Relaxed structures from a DFT study of SiF3 adsorbed on Ir(211) precovered with 16.4 Si per nm²

They can include metastable forms and reference structures, such as a clean host or a free molecule. Learned potentials proposed many of the starting structures, and made any amorphous part.

A slab (F3Ir72Si19), relaxed in rev-vdW-DF2 with the first 36 atoms held:
94
Lattice="10.5678 0 0 -2.1136 10.3543 0 0 0 27.5" pbc="T T F"
Ir 9.511 0.863 6
Ir 7.397 2.589 6
Ir 5.284 4.314 6
Ir 3.17 6.04 6
Ir 1.057 7.766 6
Ir -1.057 9.492 6
Ir 3.523 0 6.788
Ir 1.409 1.726 6.788
Ir -0.705 3.451 6.788
Ir 7.75 5.177 6.788
Ir 5.636 6.903 6.788
Ir 3.523 8.629 6.788
Ir 5.988 0.863 7.575
Ir 3.875 2.589 7.575
Ir 1.761 4.314 7.575
Ir -0.352 6.04 7.575
Ir 8.102 7.766 7.575
Ir 5.988 9.492 7.575
Ir 0 0 8.363
Ir 8.454 1.726 8.363
Ir 6.341 3.451 8.363
Ir 4.227 5.177 8.363
Ir 2.114 6.903 8.363
Ir 0 8.629 8.363
Ir 2.466 0.863 9.151
Ir 0.352 2.589 9.151
Ir 8.806 4.314 9.151
Ir 6.693 6.04 9.151
Ir 4.579 7.766 9.151
Ir 2.466 9.492 9.151
Ir 7.045 0 9.938
Ir 4.932 1.726 9.938
Ir 2.818 3.451 9.938
Ir 0.705 5.177 9.938
Ir -1.409 6.903 9.938
Ir 7.045 8.629 9.938
Ir 9.503 0.848 10.668
Ir 7.395 2.577 10.657
Ir 5.28 4.304 10.658
Ir 3.164 6.039 10.66
Ir 1.053 7.756 10.665
Ir -1.065 9.479 10.66
Ir 1.409 1.731 11.479
Ir 9.849 3.45 11.513
Ir 7.75 5.167 11.503
Ir 5.629 6.903 11.523
Ir 3.516 8.634 11.517
Ir 1.404 10.342 11.516
Ir 5.985 0.864 12.278
Ir 3.869 2.573 12.273
Ir 1.764 4.317 12.253
Ir -0.353 6.029 12.28
Ir 8.091 7.759 12.272
Ir 5.985 9.478 12.303
Ir 0.025 0.022 13.009
Ir 6.36 3.461 13.034
Ir 4.252 5.188 13.024
Ir 2.149 6.915 13.02
Ir 8.474 1.735 13.062
Ir -0.004 8.614 13.068
Ir 2.437 0.82 13.902
Ir 0.378 2.576 13.909
Ir 6.673 6.028 13.97
Ir 4.577 7.702 14.038
Ir 2.386 9.375 14.131
Ir 8.748 4.221 14.206
Ir 4.887 10.34 14.636
Ir 2.857 3.515 14.717
Ir 0.779 5.265 14.725
Ir 9.133 6.912 14.671
Ir 7.091 8.794 14.781
Ir 4.934 1.748 14.906
Si 5.192 4.131 15.042
Si 9.616 1.007 15.087
Si 7.295 2.41 15.106
Si 3.09 5.883 15.094
Si -1.103 9.352 15.126
Si 0.937 7.633 15.165
Si 3.314 0.165 16.061
Si 7.228 4.693 16.15
Si 0.86 3.163 16.191
Si 3.513 9.192 16.241
Si 6.655 7.06 16.283
Si -0.863 4.985 16.409
Si 4.31 7.053 16.674
Si 3.184 2.366 16.762
Si 6.435 10.183 16.787
Si 6.239 1.043 16.995
Si 8.884 7.06 17.204
Si 0.191 8.68 17.175
Si 3.882 3.373 18.756
F 5.303 4.109 18.755
F 2.812 4.498 19.14
F 3.912 2.324 19.955

A slab (F3Ir72Si19), relaxed in rev-vdW-DF2 with the first 36 atoms held:
94
Lattice="10.5678 0 0 -2.1136 10.3543 0 0 0 27.5" pbc="T T F"
Ir 9.511 0.863 6
Ir 7.397 2.589 6
Ir 5.284 4.314 6
Ir 3.17 6.04 6
Ir 1.057 7.766 6
Ir -1.057 9.492 6
Ir 3.523 0 6.788
Ir 1.409 1.726 6.788
Ir -0.705 3.451 6.788
Ir 7.75 5.177 6.788
Ir 5.636 6.903 6.788
Ir 3.523 8.629 6.788
Ir 5.988 0.863 7.575
Ir 3.875 2.589 7.575
Ir 1.761 4.314 7.575
Ir -0.352 6.04 7.575
Ir 8.102 7.766 7.575
Ir 5.988 9.492 7.575
Ir 0 0 8.363
Ir 8.454 1.726 8.363
Ir 6.341 3.451 8.363
Ir 4.227 5.177 8.363
Ir 2.114 6.903 8.363
Ir 0 8.629 8.363
Ir 2.466 0.863 9.151
Ir 0.352 2.589 9.151
Ir 8.806 4.314 9.151
Ir 6.693 6.04 9.151
Ir 4.579 7.766 9.151
Ir 2.466 9.492 9.151
Ir 7.045 0 9.938
Ir 4.932 1.726 9.938
Ir 2.818 3.451 9.938
Ir 0.705 5.177 9.938
Ir -1.409 6.903 9.938
Ir 7.045 8.629 9.938
Ir 9.509 0.842 10.667
Ir 7.399 2.573 10.663
Ir 5.275 4.311 10.651
Ir 3.159 6.038 10.658
Ir 1.05 7.76 10.668
Ir -1.062 9.48 10.661
Ir 1.43 1.712 11.502
Ir 9.858 3.46 11.502
Ir 7.75 5.173 11.493
Ir 5.641 6.897 11.509
Ir 3.529 8.633 11.528
Ir 1.395 10.339 11.531
Ir 1.775 4.32 12.249
Ir 5.982 0.854 12.258
Ir 3.873 2.585 12.281
Ir -0.355 6.038 12.282
Ir 8.105 7.76 12.281
Ir 5.973 9.489 12.296
Ir 0.007 0.019 13.043
Ir 8.462 1.726 13.027
Ir 6.345 3.467 13.002
Ir 4.239 5.211 13.031
Ir 2.137 6.917 13.021
Ir -0.012 8.641 13.072
Ir 0.33 2.607 13.839
Ir 8.772 4.29 14.045
Ir 4.562 7.752 13.994
Ir 6.629 5.983 14.062
Ir 2.375 9.398 14.084
Ir 2.358 0.828 14.212
Ir 4.993 1.703 14.65
Ir 7.054 8.631 14.61
Ir 0.786 5.251 14.747
Ir 9.135 6.942 14.726
Ir 2.888 3.473 14.751
Si 7.303 2.549 15.03
Ir 7.349 0.214 15.104
Si 9.726 0.979 15.128
Si 5.153 4.115 15.059
Si 3.088 5.866 15.11
Si 0.927 7.631 15.143
Si -1.181 9.415 15.175
Si 3.722 8.94 15.998
Si 7.27 4.637 16.147
Si 3.617 0.054 16.193
Si 0.514 3.178 16.154
Si 6.63 7.064 16.32
Si -0.927 5.04 16.403
Si 2.536 2.113 16.638
Si 5.777 0.892 16.784
Si 6.933 9.842 16.845
Si 4.279 6.889 16.885
Si 0.067 8.696 17.109
Si 8.865 7.035 17.308
Si 6.25 2.039 18.763
F 7.782 2.462 18.903
F 5.374 3.368 18.891
F 5.906 1.135 20.028

A slab (F3Ir72Si19), relaxed in rev-vdW-DF2 with the first 36 atoms held:
94
Lattice="10.5678 0 0 -2.1136 10.3543 0 0 0 27.5" pbc="T T F"
Ir 9.511 0.863 6
Ir 7.397 2.589 6
Ir 5.284 4.314 6
Ir 3.17 6.04 6
Ir 1.057 7.766 6
Ir -1.057 9.492 6
Ir 3.523 0 6.788
Ir 1.409 1.726 6.788
Ir -0.705 3.451 6.788
Ir 7.75 5.177 6.788
Ir 5.636 6.903 6.788
Ir 3.523 8.629 6.788
Ir 5.988 0.863 7.575
Ir 3.875 2.589 7.575
Ir 1.761 4.314 7.575
Ir -0.352 6.04 7.575
Ir 8.102 7.766 7.575
Ir 5.988 9.492 7.575
Ir 0 0 8.363
Ir 8.454 1.726 8.363
Ir 6.341 3.451 8.363
Ir 4.227 5.177 8.363
Ir 2.114 6.903 8.363
Ir 0 8.629 8.363
Ir 2.466 0.863 9.151
Ir 0.352 2.589 9.151
Ir 8.806 4.314 9.151
Ir 6.693 6.04 9.151
Ir 4.579 7.766 9.151
Ir 2.466 9.492 9.151
Ir 7.045 0 9.938
Ir 4.932 1.726 9.938
Ir 2.818 3.451 9.938
Ir 0.705 5.177 9.938
Ir -1.409 6.903 9.938
Ir 7.045 8.629 9.938
Ir 9.509 0.849 10.658
Ir 7.39 2.581 10.651
Ir 5.271 4.316 10.654
Ir 3.16 6.037 10.669
Ir 1.057 7.756 10.668
Ir -1.06 9.473 10.653
Ir 1.411 1.723 11.51
Ir 9.863 3.443 11.516
Ir 7.748 5.175 11.497
Ir 5.643 6.91 11.517
Ir 3.525 8.639 11.531
Ir 1.399 10.339 11.519
Ir 5.976 0.861 12.257
Ir 3.875 2.591 12.265
Ir 1.759 4.313 12.283
Ir -0.346 6.028 12.273
Ir 8.092 7.754 12.273
Ir 5.976 9.475 12.297
Ir 0.009 0.003 12.983
Ir 8.445 1.725 13.007
Ir 6.346 3.485 13.002
Ir 4.258 5.233 13.037
Ir 2.158 6.927 13.048
Ir -0.004 8.618 13.059
Ir 2.376 0.778 14.004
Ir 0.327 2.564 14.041
Ir 8.783 4.266 14.012
Ir 4.605 7.784 14.008
Ir 6.627 6.003 14.117
Ir 2.386 9.389 14.137
Ir 4.939 1.721 14.642
Ir 2.863 3.467 14.64
Ir 9.146 6.867 14.616
Ir 0.748 5.224 14.684
Ir 7.162 8.764 14.855
Si 9.492 0.84 14.956
Si 7.248 2.506 15.002
Ir 7.176 0.153 15.087
Si 5.138 4.119 15.09
Si 3.032 5.801 15.109
Si 0.93 7.609 15.16
Si -1.073 9.317 15.157
Si 7.366 4.593 16.105
Si 3.573 8.935 16.14
Si 3.483 0.178 16.197
Si 1.937 1.981 16.162
Si -0.734 4.382 16.309
Si 6.92 6.999 16.413
Si 4.51 6.89 16.53
Si 5.66 0.91 16.806
Si -0.309 2.039 16.853
Si 6.578 9.892 16.982
Si 9.188 6.623 17.101
Si 0.14 8.663 17.149
Si 6.123 2.096 18.765
F 5.205 3.4 18.84
F 7.635 2.571 18.965
F 5.76 1.202 20.032

A slab (F3Ir72Si19), relaxed in rev-vdW-DF2 with the first 36 atoms held:
94
Lattice="10.5678 0 0 -2.1136 10.3543 0 0 0 27.5" pbc="T T F"
Ir 9.511 0.863 6
Ir 7.397 2.589 6
Ir 5.284 4.314 6
Ir 3.17 6.04 6
Ir 1.057 7.766 6
Ir -1.057 9.492 6
Ir 3.523 0 6.788
Ir 1.409 1.726 6.788
Ir -0.705 3.451 6.788
Ir 7.75 5.177 6.788
Ir 5.636 6.903 6.788
Ir 3.523 8.629 6.788
Ir 5.988 0.863 7.575
Ir 3.875 2.589 7.575
Ir 1.761 4.314 7.575
Ir -0.352 6.04 7.575
Ir 8.102 7.766 7.575
Ir 5.988 9.492 7.575
Ir 0 0 8.363
Ir 8.454 1.726 8.363
Ir 6.341 3.451 8.363
Ir 4.227 5.177 8.363
Ir 2.114 6.903 8.363
Ir 0 8.629 8.363
Ir 2.466 0.863 9.151
Ir 0.352 2.589 9.151
Ir 8.806 4.314 9.151
Ir 6.693 6.04 9.151
Ir 4.579 7.766 9.151
Ir 2.466 9.492 9.151
Ir 7.045 0 9.938
Ir 4.932 1.726 9.938
Ir 2.818 3.451 9.938
Ir 0.705 5.177 9.938
Ir -1.409 6.903 9.938
Ir 7.045 8.629 9.938
Ir 9.509 0.842 10.667
Ir 7.398 2.573 10.663
Ir 5.275 4.311 10.651
Ir 3.16 6.038 10.658
Ir 1.05 7.76 10.668
Ir -1.062 9.48 10.661
Ir 1.429 1.712 11.502
Ir 9.858 3.46 11.502
Ir 7.75 5.173 11.494
Ir 5.641 6.897 11.51
Ir 3.529 8.633 11.528
Ir 1.395 10.339 11.532
Ir 1.775 4.32 12.249
Ir 5.982 0.854 12.258
Ir 3.873 2.585 12.281
Ir -0.355 6.038 12.282
Ir 8.105 7.761 12.28
Ir 5.973 9.489 12.296
Ir 0.006 0.019 13.044
Ir 8.462 1.727 13.027
Ir 6.345 3.467 13.001
Ir 4.239 5.21 13.032
Ir 2.137 6.917 13.021
Ir -0.013 8.641 13.073
Ir 0.331 2.608 13.839
Ir 8.772 4.29 14.042
Ir 4.561 7.751 13.995
Ir 6.628 5.982 14.061
Ir 2.374 9.397 14.085
Ir 2.358 0.828 14.214
Ir 4.993 1.702 14.65
Ir 7.054 8.63 14.611
Ir 0.786 5.251 14.747
Ir 9.134 6.939 14.722
Ir 2.889 3.474 14.753
Si 7.302 2.548 15.031
Ir 7.349 0.213 15.103
Si 9.725 0.982 15.127
Si 5.154 4.114 15.059
Si 3.087 5.868 15.111
Si 0.926 7.631 15.144
Si -1.181 9.413 15.174
Si 3.721 8.939 15.999
Si 7.272 4.636 16.148
Si 3.618 0.054 16.195
Si 0.514 3.178 16.154
Si 6.628 7.06 16.317
Si -0.927 5.039 16.402
Si 2.537 2.113 16.639
Si 5.779 0.893 16.784
Si 6.935 9.845 16.843
Si 4.277 6.889 16.889
Si 0.069 8.698 17.109
Si 8.864 7.036 17.302
Si 6.242 2.042 18.764
F 7.773 2.467 18.911
F 5.363 3.371 18.883
F 5.89 1.142 20.03

A slab (Ir72Si18), relaxed in rev-vdW-DF2 with the first 36 atoms held:
90
Lattice="10.5678 0 0 -2.1136 10.3543 0 0 0 27.5" pbc="T T F"
Ir 9.511 0.863 6
Ir 7.397 2.589 6
Ir 5.284 4.314 6
Ir 3.17 6.04 6
Ir 1.057 7.766 6
Ir -1.057 9.492 6
Ir 3.523 0 6.788
Ir 1.409 1.726 6.788
Ir -0.705 3.451 6.788
Ir 7.75 5.177 6.788
Ir 5.636 6.903 6.788
Ir 3.523 8.629 6.788
Ir 5.988 0.863 7.575
Ir 3.875 2.589 7.575
Ir 1.761 4.314 7.575
Ir -0.352 6.04 7.575
Ir 8.102 7.766 7.575
Ir 5.988 9.492 7.575
Ir 0 0 8.363
Ir 8.454 1.726 8.363
Ir 6.341 3.451 8.363
Ir 4.227 5.177 8.363
Ir 2.114 6.903 8.363
Ir 0 8.629 8.363
Ir 2.466 0.863 9.151
Ir 0.352 2.589 9.151
Ir 8.806 4.314 9.151
Ir 6.693 6.04 9.151
Ir 4.579 7.766 9.151
Ir 2.466 9.492 9.151
Ir 7.045 0 9.938
Ir 4.932 1.726 9.938
Ir 2.818 3.451 9.938
Ir 0.705 5.177 9.938
Ir -1.409 6.903 9.938
Ir 7.045 8.629 9.938
Ir 9.51 0.851 10.657
Ir 7.39 2.582 10.65
Ir 5.273 4.315 10.658
Ir 3.16 6.036 10.67
Ir 1.057 7.755 10.669
Ir -1.062 9.476 10.656
Ir 1.408 1.723 11.512
Ir -0.704 3.447 11.518
Ir 7.749 5.175 11.498
Ir 5.641 6.911 11.52
Ir 3.522 8.639 11.52
Ir 1.398 10.341 11.517
Ir 5.976 0.86 12.262
Ir 3.872 2.591 12.264
Ir 1.758 4.309 12.286
Ir -0.347 6.028 12.277
Ir 8.094 7.754 12.275
Ir 5.978 9.479 12.288
Ir 0.005 0.008 12.99
Ir 8.454 1.739 13.004
Ir 6.347 3.482 13.012
Ir 4.257 5.226 13.042
Ir 2.16 6.922 13.046
Ir 0.002 8.619 13.058
Ir 2.373 0.776 14.01
Ir 8.777 4.268 14.023
Ir 4.607 7.784 13.962
Ir 0.315 2.558 14.06
Ir 6.631 6.002 14.12
Ir 2.407 9.376 14.129
Ir 4.92 1.687 14.633
Ir 2.863 3.46 14.647
Ir 9.154 6.878 14.629
Ir 0.747 5.225 14.68
Ir 7.143 8.743 14.816
Ir 7.117 0.104 14.998
Si 9.441 0.82 14.975
Si 7.234 2.467 15.013
Si 5.139 4.101 15.08
Si 3.026 5.793 15.12
Si -1.087 9.337 15.147
Si 0.942 7.621 15.159
Si 7.326 4.56 16.125
Si 3.566 0.228 16.19
Si 1.923 1.969 16.159
Si -0.759 4.457 16.321
Si 3.492 9.099 16.259
Si 4.494 7.026 16.417
Si 6.902 6.993 16.411
Si -0.334 2.096 16.799
Si 6.405 9.773 16.939
Si 5.793 1.131 16.983
Si 9.175 6.683 17.117
Si 0.121 8.696 17.133
